Relaxed structures: P6/mmm NbB2(0001) on Fdd2 Y3Ge5(001)

12 cells of NbB2(0001) on 2 of Y3Ge5(001), with [1-210] along [110]; the film is strained by +3.1% and −3.3% in the plane and +0.1% along its normal. The learned potential PET-MAD placed the film on the substrate, for up to three pairs of terminations. DFT then relaxed up to 6 Å on each side of the interface, with the rest of the substrate held and the rest of the film rigid, and the same atoms of each slab alone.

The interface (96 B, 40 Ge, 48 Nb and 24 Y atoms), relaxed in r2SCAN+rVV10:
208
Lattice="2.8722 8.6555 0 -11.4888 0 0 0 0 40.32" pbc="T T F"
Ge -10.05 1.596 7.1
Ge -4.306 1.596 7.1
Ge -4.306 7.066 7.099
Ge 1.439 7.066 7.099
Y -7.223 1.355 8.122
Y -1.478 1.355 8.122
Y -7.135 7.3 8.135
Y -1.39 7.3 8.135
Y -4.307 4.33 8.338
Y 1.438 4.33 8.338
Ge -7.18 4.328 8.999
Ge -1.435 4.328 8.999
Ge -10.226 1.289 9.529
Ge -4.482 1.289 9.529
Ge -4.136 7.368 9.529
Ge 1.608 7.368 9.529
Ge -8.529 2.829 10.582
Ge -2.785 2.829 10.582
Ge -5.833 5.826 10.582
Ge -0.089 5.826 10.582
Y -8.617 0.001 11.749
Y -2.873 0.001 11.749
Y -5.781 2.88 11.663
Y -0.037 2.88 11.663
Y -8.582 5.777 11.66
Y -2.837 5.777 11.66
Ge -5.744 0 12.555
Ge 0 0 12.555
Ge -8.963 3.21 13.064
Ge -3.218 3.21 13.064
Ge -5.398 5.446 13.064
Ge 0.346 5.446 13.064
Ge -7.186 1.514 14.009
Ge -1.441 1.514 14.009
Ge -7.175 7.142 14.009
Ge -1.431 7.142 14.009
Y -10.102 1.413 15.089
Y -4.342 1.39 15.092
Y -1.501 4.35 15.139
Y -4.258 7.266 15.103
Y 1.504 7.282 15.061
Y -7.214 4.344 15.158
Ge 1.33 4.288 15.987
Ge -4.459 4.149 16.177
Ge -1.193 7.358 16.382
Ge -6.93 7.434 16.491
Ge -7.928 0.688 17.059
Ge -2.267 0.518 17.151
Ge -0.362 2.667 17.248
Ge -6.12 2.565 17.303
Ge -2.99 5.726 17.333
Ge -8.69 5.811 17.295
Y -8.979 3.115 18.546
Y -0.013 5.759 18.515
Y -2.525 8.481 18.637
Y -3.178 2.853 18.703
Y -5.764 5.717 18.706
Y -11.202 0.107 18.756
Ge -8.104 0.298 19.637
Ge 0.247 8.45 19.636
Ge -6.307 2.657 19.739
Ge -0.258 3.126 19.693
Ge -2.759 5.688 19.741
Ge -8.746 5.878 19.723
Nb 1.111 4.673 21.608
Nb -1.131 6.9 21.613
Nb -6.177 0.417 21.728
Nb -8.22 2.494 21.731
Nb -1.988 3.992 21.672
Nb 1.969 7.575 21.652
Nb -3.029 1.121 21.751
Nb 0.138 1.786 21.777
Nb -5.092 3.289 21.8
Nb -7.287 5.394 21.753
Nb -4.224 6.166 21.762
Nb -6.401 8.281 21.764
B -0.671 5.191 23.221
B 0.656 6.378 23.218
B -11.006 0.1 23.296
B -1.264 0.605 23.267
B -7.889 0.845 23.301
B -9.628 1.328 23.301
B -4.752 1.579 23.301
B -6.497 2.066 23.303
B -1.628 2.301 23.27
B -3.366 2.806 23.303
B -10.024 3.013 23.256
B -0.278 3.506 23.279
B -6.901 3.731 23.303
B -8.68 4.211 23.259
B -3.756 4.486 23.291
B -5.546 4.955 23.318
B -2.427 5.681 23.274
B -9.077 5.889 23.269
B -5.967 6.615 23.312
B -7.746 7.083 23.279
B -2.828 7.359 23.258
B -4.612 7.837 23.3
B 0.26 8.062 23.274
B -1.483 8.556 23.252
Nb 1.066 4.702 24.943
Nb -1.082 6.867 24.94
Nb -6.114 0.375 24.963
Nb -2.993 1.097 24.977
Nb 0.103 1.813 24.976
Nb -8.268 2.537 24.965
Nb -5.148 3.261 24.971
Nb -2.028 3.993 24.97
Nb -7.322 5.416 24.973
Nb -4.186 6.153 24.974
Nb 2.012 7.575 24.967
Nb -6.358 8.305 24.972
B -10.979 0.136 26.617
B -1.246 0.613 26.618
B -7.867 0.857 26.617
B -9.623 1.334 26.618
B -4.756 1.578 26.617
B -6.512 2.055 26.618
B -1.644 2.299 26.617
B -3.4 2.777 26.618
B -10.022 3.021 26.617
B -0.288 3.498 26.618
B -6.91 3.742 26.617
B -8.666 4.219 26.618
B -3.799 4.463 26.617
B -5.554 4.941 26.618
B -0.687 5.185 26.617
B -2.443 5.662 26.618
B -9.064 5.906 26.617
B 0.669 6.383 26.618
B -5.953 6.627 26.617
B -7.708 7.104 26.618
B -2.841 7.348 26.617
B -4.597 7.826 26.618
B 0.27 8.07 26.617
B -1.485 8.547 26.618
Nb -6.113 0.374 28.279
Nb -3.001 1.096 28.279
Nb 0.11 1.817 28.279
Nb -8.267 2.538 28.279
Nb -5.155 3.259 28.279
Nb -2.044 3.981 28.279
Nb 1.068 4.702 28.279
Nb -7.309 5.423 28.279
Nb -4.198 6.144 28.279
Nb -1.086 6.866 28.279
Nb 2.025 7.587 28.279
Nb -6.352 8.308 28.279
B -10.98 0.133 29.937
B -1.247 0.612 29.936
B -7.869 0.854 29.937
B -9.624 1.333 29.936
B -4.757 1.575 29.937
B -6.513 2.054 29.936
B -1.645 2.297 29.937
B -3.401 2.776 29.936
B -10.023 3.018 29.937
B -0.29 3.497 29.936
B -6.911 3.739 29.937
B -8.667 4.218 29.936
B -3.8 4.46 29.937
B -5.555 4.939 29.936
B -0.688 5.182 29.937
B -2.444 5.661 29.936
B -9.065 5.903 29.937
B 0.668 6.382 29.936
B -5.954 6.624 29.937
B -7.709 7.103 29.936
B -2.842 7.346 29.937
B -4.598 7.825 29.936
B 0.269 8.067 29.937
B -1.486 8.546 29.936
Nb -6.114 0.371 31.608
Nb -3.002 1.093 31.608
Nb 0.109 1.814 31.608
Nb -8.268 2.535 31.608
Nb -5.156 3.256 31.608
Nb -2.045 3.978 31.608
Nb 1.067 4.699 31.608
Nb -7.311 5.42 31.608
Nb -4.199 6.142 31.608
Nb -1.087 6.863 31.608
Nb 2.024 7.584 31.608
Nb -6.353 8.305 31.608
B -10.978 0.126 33.245
B -1.248 0.615 33.243
B -7.867 0.847 33.245
B -9.625 1.337 33.243
B -4.755 1.569 33.245
B -6.514 2.058 33.243
B -1.644 2.29 33.245
B -3.402 2.779 33.243
B -10.021 3.011 33.245
B -0.291 3.5 33.243
B -6.909 3.733 33.245
B -8.668 4.222 33.243
B -3.798 4.454 33.245
B -5.556 4.943 33.243
B -0.686 5.175 33.245
B -2.445 5.664 33.243
B -9.064 5.896 33.245
B 0.667 6.386 33.243
B -5.952 6.618 33.245
B -7.71 7.107 33.243
B -2.841 7.339 33.245
B -4.599 7.828 33.243
B 0.271 8.06 33.245
B -1.487 8.55 33.243

The strained slab of P6/mmm NbB2(0001) alone (96 B and 48 Nb atoms), relaxed in r2SCAN+rVV10:
144
Lattice="2.8722 8.6555 0 -11.4888 0 0 0 0 25.6" pbc="T T F"
Nb -6.113 0.38 7.079
Nb -3.002 1.101 7.079
Nb 0.11 1.823 7.079
Nb -8.267 2.544 7.079
Nb -5.156 3.265 7.079
Nb -2.044 3.987 7.079
Nb 1.067 4.708 7.079
Nb -7.31 5.429 7.079
Nb -4.198 6.151 7.079
Nb -1.087 6.872 7.079
Nb 2.025 7.593 7.079
Nb -6.353 8.314 7.079
B -10.978 0.135 8.571
B -1.248 0.625 8.572
B -7.866 0.857 8.571
B -9.626 1.347 8.572
B -4.755 1.578 8.571
B -6.514 2.068 8.572
B -1.643 2.299 8.571
B -3.403 2.789 8.572
B -10.021 3.02 8.571
B -0.291 3.51 8.572
B -6.909 3.742 8.571
B -8.668 4.232 8.572
B -3.797 4.463 8.571
B -5.557 4.953 8.572
B -0.686 5.184 8.571
B -2.445 5.674 8.572
B -9.063 5.905 8.571
B 0.666 6.396 8.572
B -5.952 6.627 8.571
B -7.711 7.117 8.572
B -2.84 7.348 8.571
B -4.599 7.838 8.572
B 0.272 8.069 8.571
B -1.488 8.559 8.572
Nb -6.113 0.38 10.255
Nb -3.002 1.102 10.255
Nb 0.11 1.823 10.255
Nb -8.267 2.544 10.255
Nb -5.156 3.265 10.255
Nb -2.044 3.987 10.255
Nb 1.067 4.708 10.255
Nb -7.31 5.429 10.255
Nb -4.198 6.151 10.255
Nb -1.087 6.872 10.255
Nb 2.025 7.593 10.255
Nb -6.353 8.315 10.255
B -10.98 0.142 11.918
B -1.247 0.619 11.918
B -7.868 0.863 11.918
B -9.624 1.34 11.918
B -4.757 1.584 11.918
B -6.512 2.062 11.918
B -1.645 2.306 11.918
B -3.401 2.783 11.918
B -10.022 3.027 11.918
B -0.289 3.504 11.918
B -6.911 3.748 11.918
B -8.666 4.225 11.918
B -3.799 4.47 11.918
B -5.555 4.947 11.918
B -0.688 5.191 11.918
B -2.443 5.668 11.918
B -9.065 5.912 11.918
B 0.668 6.389 11.918
B -5.953 6.633 11.918
B -7.709 7.111 11.918
B -2.842 7.355 11.918
B -4.598 7.832 11.918
B 0.27 8.076 11.918
B -1.486 8.553 11.918
Nb -6.113 0.38 13.579
Nb -3.002 1.102 13.579
Nb 0.11 1.823 13.579
Nb -8.267 2.544 13.579
Nb -5.156 3.266 13.579
Nb -2.044 3.987 13.579
Nb 1.067 4.708 13.579
Nb -7.31 5.429 13.579
Nb -4.199 6.151 13.579
Nb -1.087 6.872 13.579
Nb 2.025 7.593 13.579
Nb -6.353 8.315 13.579
B -10.981 0.139 15.237
B -1.248 0.618 15.237
B -7.869 0.86 15.237
B -9.625 1.339 15.237
B -4.758 1.581 15.237
B -6.513 2.061 15.237
B -1.646 2.303 15.237
B -3.402 2.782 15.237
B -10.023 3.024 15.237
B -0.29 3.503 15.237
B -6.912 3.745 15.237
B -8.668 4.224 15.237
B -3.8 4.467 15.237
B -5.556 4.946 15.237
B -0.689 5.188 15.237
B -2.444 5.667 15.237
B -9.066 5.909 15.237
B 0.667 6.388 15.237
B -5.954 6.63 15.237
B -7.71 7.109 15.237
B -2.843 7.352 15.237
B -4.599 7.831 15.237
B 0.269 8.073 15.237
B -1.487 8.552 15.237
Nb -6.114 0.377 16.909
Nb -3.003 1.099 16.909
Nb 0.109 1.82 16.909
Nb -8.269 2.541 16.909
Nb -5.157 3.263 16.909
Nb -2.046 3.984 16.909
Nb 1.066 4.705 16.909
Nb -7.311 5.427 16.909
Nb -4.2 6.148 16.909
Nb -1.088 6.869 16.909
Nb 2.023 7.59 16.909
Nb -6.354 8.312 16.909
B -10.979 0.132 18.546
B -1.249 0.622 18.544
B -7.867 0.854 18.546
B -9.626 1.343 18.544
B -4.756 1.575 18.546
B -6.515 2.064 18.544
B -1.644 2.296 18.546
B -3.403 2.785 18.544
B -10.022 3.017 18.546
B -0.291 3.507 18.544
B -6.91 3.739 18.546
B -8.669 4.228 18.544
B -3.799 4.46 18.546
B -5.557 4.949 18.544
B -0.687 5.181 18.546
B -2.446 5.67 18.544
B -9.064 5.903 18.546
B 0.666 6.392 18.544
B -5.953 6.624 18.546
B -7.711 7.113 18.544
B -2.841 7.345 18.546
B -4.6 7.834 18.544
B 0.27 8.066 18.546
B -1.488 8.556 18.544
